Relaxed crystal structures

Pm2InTe (Cmcm), relaxed in r2SCAN+rVV10:
{"group": "Cmcm", "cell": {"a": 4.582, "b": 24.189, "c": 4.396}, "sites": [["Pm", "4c", 0, 0.064, 0.25], ["Pm", "4c", 0, 0.3231, 0.25], ["In", "4c", 0, 0.4581, 0.25], ["Te", "4c", 0, 0.1922, 0.25]]}
